Relaxed structures from a DFT study of Al on Si's site next to B on Si's site in SiC (P63mc); 4H polytype

They can include metastable forms, forms that only their symmetry keeps from distorting, and reference structures, such as a clean host or a free molecule. Many lattices were held, and may come from another functional. Learned potentials proposed many of the starting structures, and made any amorphous part.

A supercell with the defect (1 Al, 1 B, 48 C and 46 Si atoms, charge -1, net moment 1 μB), relaxed in HSE06:
96
Lattice="9.2337 5.3311 0 -9.2337 5.3311 0 0 5.3311 10.0772" pbc="T T T"
Si -4.617 7.99 0
Si 1.539 7.99 0.001
C -1.539 2.647 1.931
C 1.54 2.667 1.893
C -6.154 5.329 1.894
C -3.076 5.326 1.886
C -0.001 5.326 1.886
C 3.077 5.329 1.894
C 6.158 5.331 1.869
C -4.616 7.992 1.895
C -1.539 7.991 1.892
C 1.538 7.992 1.895
C 4.616 7.998 1.893
C -0.003 10.662 1.869
Si -0.011 1.78 2.514
Si -4.609 4.443 2.527
Si -1.538 4.416 2.509
Si 1.532 4.443 2.527
Si 4.622 4.443 2.512
Si -6.159 7.108 2.521
Si -3.076 7.097 2.521
Si -0.001 7.097 2.521
Si 3.083 7.108 2.521
Si 6.169 7.111 2.513
Si -1.538 9.777 2.504
Si 1.535 9.774 2.512
C -1.538 4.44 4.411
C 1.524 4.452 4.432
C -6.156 7.109 4.415
C -3.074 7.106 4.418
C -0.002 7.106 4.418
C 3.08 7.109 4.415
C 6.148 7.105 4.415
C -4.619 9.774 4.412
C -1.538 9.787 4.399
C 1.544 9.773 4.412
C 4.633 9.783 4.432
C 0.01 12.436 4.415
Si 3.071 5.334 5.043
Si -7.697 8.001 5.04
Si -4.616 7.996 5.037
Si -1.539 8.003 5.027
Si 1.539 7.996 5.037
Si 4.62 8.001 5.04
Si 7.695 7.993 5.029
Si -3.082 10.668 5.035
Si 0.005 10.667 5.035
Si 3.086 10.665 5.043
Si -3.045 5.336 5.073
Si -0.032 5.336 5.074
C -4.622 7.994 6.919
C 1.544 7.994 6.919
C 4.618 8.009 6.926
C -1.54 8.181 6.875
C -6.183 10.669 6.932
C -3.093 10.681 6.918
C 0.013 10.679 6.918
C 3.104 10.669 6.931
C -1.539 13.318 6.923
C 1.536 13.34 6.927
C -0.114 5.362 6.975
C 6.268 10.694 6.973
Si 1.484 6.223 7.57
Si -6.16 8.889 7.563
Si -3.111 8.902 7.571
Si 0.032 8.901 7.572
Si 3.08 8.889 7.562
Si 6.167 8.883 7.565
Si -1.54 11.545 7.556
Si -4.634 11.562 7.562
Si 1.555 11.562 7.563
Si 4.669 11.553 7.57
Si -0.013 14.213 7.566
B -1.539 5.82 7.685
C -1.539 6.062 9.266
C -3.159 8.923 9.419
C 0.08 8.923 9.419
C -1.539 11.541 9.45
C 1.537 6.224 9.459
C -6.174 8.886 9.457
C 3.095 8.886 9.457
C 6.148 8.857 9.456
C -4.628 11.558 9.455
C 1.55 11.558 9.455
C 4.618 11.554 9.459
C 0.007 14.189 9.456
Si -0.011 5.32 10.04
Al -1.539 7.95 9.993
Si 6.167 10.651 10.039
Si -4.62 8.009 10.07
Si 1.543 8.009 10.07
Si -3.088 10.649 10.064
Si 0.011 10.65 10.064
Si -6.16 10.662 10.074
Si 3.084 10.662 10.074
Si -1.538 13.315 10.075

A supercell with the defect (1 Al, 1 B, 48 C and 46 Si atoms, charge -1, net moment 1 μB), relaxed in PBEsol:
96
Lattice="9.2337 5.3311 0 -9.2337 5.3311 0 0 5.3311 10.0772" pbc="T T T"
C 1.539 2.666 1.893
C -6.154 5.33 1.89
C -3.076 5.327 1.887
C -0.003 5.327 1.887
C 3.076 5.33 1.89
C 6.164 5.334 1.872
C -4.614 7.995 1.89
C -1.539 7.991 1.888
C 1.536 7.994 1.891
C 4.617 7.997 1.893
C -0.008 10.663 1.872
C -1.539 2.653 1.954
Si -0.01 1.778 2.525
Si -4.61 4.443 2.528
Si -1.539 4.425 2.525
Si 1.533 4.442 2.528
Si 4.623 4.446 2.512
Si -6.158 7.109 2.521
Si -3.075 7.101 2.523
Si -0.003 7.101 2.524
Si 3.081 7.109 2.52
Si 6.165 7.11 2.525
Si -1.539 9.769 2.519
Si 1.533 9.776 2.511
C -1.537 4.445 4.421
C 1.529 4.445 4.428
C -6.156 7.106 4.413
C -3.076 7.104 4.413
C 0.001 7.104 4.414
C 3.082 7.106 4.413
C 6.151 7.097 4.423
C -4.616 9.771 4.409
C -1.537 9.756 4.423
C 1.543 9.771 4.409
C 4.631 9.777 4.428
C 0.009 12.427 4.423
Si 3.076 5.329 5.041
Si -7.697 7.996 5.044
Si -4.614 7.993 5.036
Si 1.54 7.992 5.035
Si 4.623 7.997 5.044
Si 7.696 7.995 5.033
Si -3.076 10.654 5.042
Si 0.001 10.653 5.042
Si 3.084 10.66 5.041
Si -3.054 5.342 5.079
Si -0.019 5.34 5.08
Si -1.538 7.969 5.083
C -4.625 7.993 6.916
C 1.548 7.991 6.916
C 4.63 8.007 6.93
C -3.074 10.642 6.924
C -0.004 10.64 6.924
C -6.169 10.664 6.929
C 3.092 10.664 6.929
C -1.538 13.321 6.923
C 1.526 13.337 6.93
C -0.1 5.388 6.965
C -1.541 7.877 6.974
C 6.253 10.719 6.964
B -1.526 6.169 7.571
Si 1.497 6.215 7.554
Si -3.067 8.843 7.563
Si -0.008 8.839 7.562
Si -6.158 8.882 7.559
Si 3.082 8.884 7.559
Si 6.182 8.92 7.555
Si -4.613 11.548 7.559
Si -1.539 11.54 7.555
Si 1.537 11.546 7.559
Si 4.661 11.55 7.554
Si -0.021 14.25 7.556
C -1.535 6.108 9.259
C -3.155 8.92 9.42
C 0.078 8.917 9.418
C 6.159 8.879 9.449
C -1.541 11.547 9.449
C 0 14.203 9.45
C 1.541 6.225 9.451
C -6.173 8.888 9.454
C 3.093 8.89 9.454
C -4.619 11.564 9.452
C 1.541 11.558 9.452
C 4.613 11.559 9.451
Si -0.024 5.343 10.036
Al -1.547 7.976 10.038
Si 6.176 10.685 10.038
Si -4.623 8.012 10.071
Si 1.543 8.008 10.072
Si 4.62 8.005 10.076
Si -6.16 10.668 10.073
Si -3.087 10.654 10.068
Si 0.002 10.654 10.069
Si 3.08 10.667 10.073
Si -1.539 13.328 10.074
Si 1.533 13.332 10.076

A supercell with the defect (1 Al, 1 B, 48 C and 46 Si atoms, charge -1, net moment 1 μB), relaxed in RPBE:
96
Lattice="9.2337 5.3311 0 -9.2337 5.3311 0 0 5.3311 10.0772" pbc="T T T"
C 1.539 2.665 1.893
C -6.154 5.33 1.89
C -3.076 5.327 1.887
C -0.003 5.326 1.887
C 3.076 5.33 1.89
C 6.164 5.334 1.873
C -4.614 7.995 1.89
C -1.539 7.991 1.888
C 1.537 7.994 1.891
C 4.617 7.997 1.893
C -0.008 10.663 1.873
C -1.539 2.652 1.953
Si -0.01 1.778 2.525
Si -4.61 4.442 2.528
Si -1.539 4.425 2.525
Si 1.533 4.442 2.528
Si 4.623 4.446 2.512
Si -6.158 7.109 2.521
Si -3.074 7.101 2.524
Si -0.003 7.101 2.524
Si 3.081 7.109 2.52
Si 6.166 7.111 2.526
Si -1.539 9.769 2.52
Si 1.533 9.776 2.512
C -1.537 4.445 4.421
C 1.529 4.445 4.428
C -6.156 7.106 4.413
C -3.076 7.105 4.413
C 0.001 7.104 4.414
C 3.082 7.106 4.413
C 6.151 7.097 4.423
C -4.616 9.771 4.409
C -1.537 9.756 4.423
C 1.543 9.771 4.409
C 4.63 9.777 4.428
C 0.009 12.427 4.423
Si 3.076 5.329 5.041
Si -7.697 7.996 5.044
Si -4.614 7.993 5.036
Si 1.54 7.992 5.035
Si 4.623 7.997 5.044
Si 7.696 7.995 5.033
Si -3.076 10.654 5.042
Si 0.001 10.653 5.042
Si 3.084 10.661 5.041
Si -3.055 5.341 5.078
Si -0.018 5.34 5.079
Si -1.538 7.97 5.083
C -4.625 7.993 6.917
C 1.548 7.991 6.916
C 4.63 8.007 6.93
C -3.074 10.643 6.924
C -0.004 10.641 6.924
C -6.168 10.664 6.929
C 3.091 10.664 6.929
C -1.538 13.321 6.924
C 1.526 13.336 6.93
C -0.098 5.386 6.964
C -1.541 7.88 6.973
C 6.251 10.717 6.963
B -1.526 6.169 7.571
Si 1.498 6.215 7.553
Si -3.068 8.843 7.563
Si -0.007 8.84 7.562
Si -6.158 8.882 7.559
Si 3.082 8.884 7.559
Si 6.181 8.92 7.555
Si -4.613 11.548 7.558
Si -1.539 11.54 7.555
Si 1.537 11.546 7.558
Si 4.66 11.55 7.554
Si -0.021 14.249 7.555
C -1.535 6.107 9.26
C -3.154 8.919 9.421
C 0.077 8.916 9.418
C 6.159 8.879 9.449
C -1.541 11.547 9.449
C 0 14.203 9.45
C 1.541 6.225 9.451
C -6.173 8.888 9.454
C 3.093 8.89 9.454
C -4.619 11.564 9.452
C 1.541 11.558 9.452
C 4.612 11.559 9.451
Si -0.022 5.343 10.037
Al -1.546 7.977 10.039
Si 6.174 10.685 10.039
Si -4.622 8.012 10.07
Si 1.543 8.008 10.071
Si 4.62 8.005 10.076
Si -6.16 10.668 10.073
Si -3.087 10.653 10.068
Si 0.002 10.653 10.069
Si 3.08 10.667 10.072
Si -1.539 13.327 10.074
Si 1.533 13.332 10.076

A supercell with the defect (1 Al, 1 B, 48 C and 46 Si atoms, charge -1, net moment 1 μB), relaxed in r2SCAN:
96
Lattice="9.2337 5.3311 0 -9.2337 5.3311 0 0 5.3311 10.0772" pbc="T T T"
Si -4.616 7.99 0
Si 1.539 7.99 0
C -1.539 2.649 1.929
C 1.539 2.667 1.893
C -6.155 5.329 1.893
C -3.076 5.326 1.886
C -0.002 5.327 1.886
C 3.077 5.328 1.893
C 6.159 5.332 1.869
C -4.616 7.992 1.894
C -1.539 7.991 1.891
C 1.538 7.991 1.894
C 4.617 7.998 1.892
C -0.004 10.663 1.87
Si -0.013 1.78 2.514
Si -4.607 4.442 2.526
Si -1.538 4.418 2.512
Si 1.531 4.442 2.526
Si 4.623 4.442 2.513
Si -6.16 7.107 2.52
Si -3.076 7.098 2.521
Si -0.001 7.097 2.521
Si 3.084 7.107 2.52
Si 6.17 7.111 2.514
Si -1.538 9.776 2.505
Si 1.535 9.773 2.513
C -1.538 4.44 4.414
C 1.524 4.451 4.431
C -6.156 7.109 4.414
C -3.074 7.106 4.418
C -0.002 7.106 4.418
C 3.081 7.109 4.414
C 6.15 7.104 4.415
C -4.62 9.773 4.412
C -1.538 9.784 4.401
C 1.544 9.773 4.412
C 4.634 9.782 4.431
C 0.008 12.434 4.415
Si 3.07 5.333 5.042
Si -7.698 8 5.039
Si -4.616 7.995 5.037
Si -1.538 7.999 5.033
Si 1.539 7.994 5.037
Si 4.622 8 5.039
Si 7.696 7.992 5.031
Si -3.082 10.666 5.036
Si 0.005 10.665 5.036
Si 3.087 10.665 5.042
Si -3.046 5.338 5.074
Si -0.031 5.338 5.075
C -4.623 7.994 6.919
C 1.545 7.994 6.919
C 4.62 8.009 6.925
C -1.54 8.159 6.883
C -6.183 10.668 6.931
C -3.091 10.678 6.918
C 0.012 10.676 6.919
C 3.103 10.669 6.93
C -1.539 13.318 6.923
C 1.533 13.34 6.926
C -0.113 5.365 6.974
C 6.267 10.697 6.972
Si 1.485 6.223 7.569
Si -6.162 8.888 7.562
Si -3.106 8.896 7.571
Si 0.027 8.893 7.572
Si 3.082 8.888 7.561
Si 6.169 8.885 7.565
Si -1.54 11.544 7.557
Si -4.633 11.561 7.562
Si 1.554 11.561 7.563
Si 4.669 11.554 7.569
Si -0.014 14.216 7.565
B -1.538 5.845 7.68
C -1.539 6.072 9.269
C -3.156 8.921 9.42
C 0.077 8.921 9.42
C 1.536 6.225 9.458
C -6.174 8.886 9.456
C 3.095 8.886 9.456
C 6.149 8.86 9.455
C -1.539 11.542 9.45
C -4.628 11.558 9.454
C 1.551 11.558 9.455
C 4.618 11.555 9.458
C 0.005 14.191 9.456
Si -0.013 5.324 10.04
Al -1.539 7.953 9.997
Si 6.169 10.655 10.04
Si -4.619 8.01 10.069
Si 1.542 8.01 10.07
Si -3.088 10.649 10.065
Si 0.011 10.649 10.064
Si -6.161 10.662 10.074
Si 3.085 10.662 10.074
Si -1.538 13.315 10.075
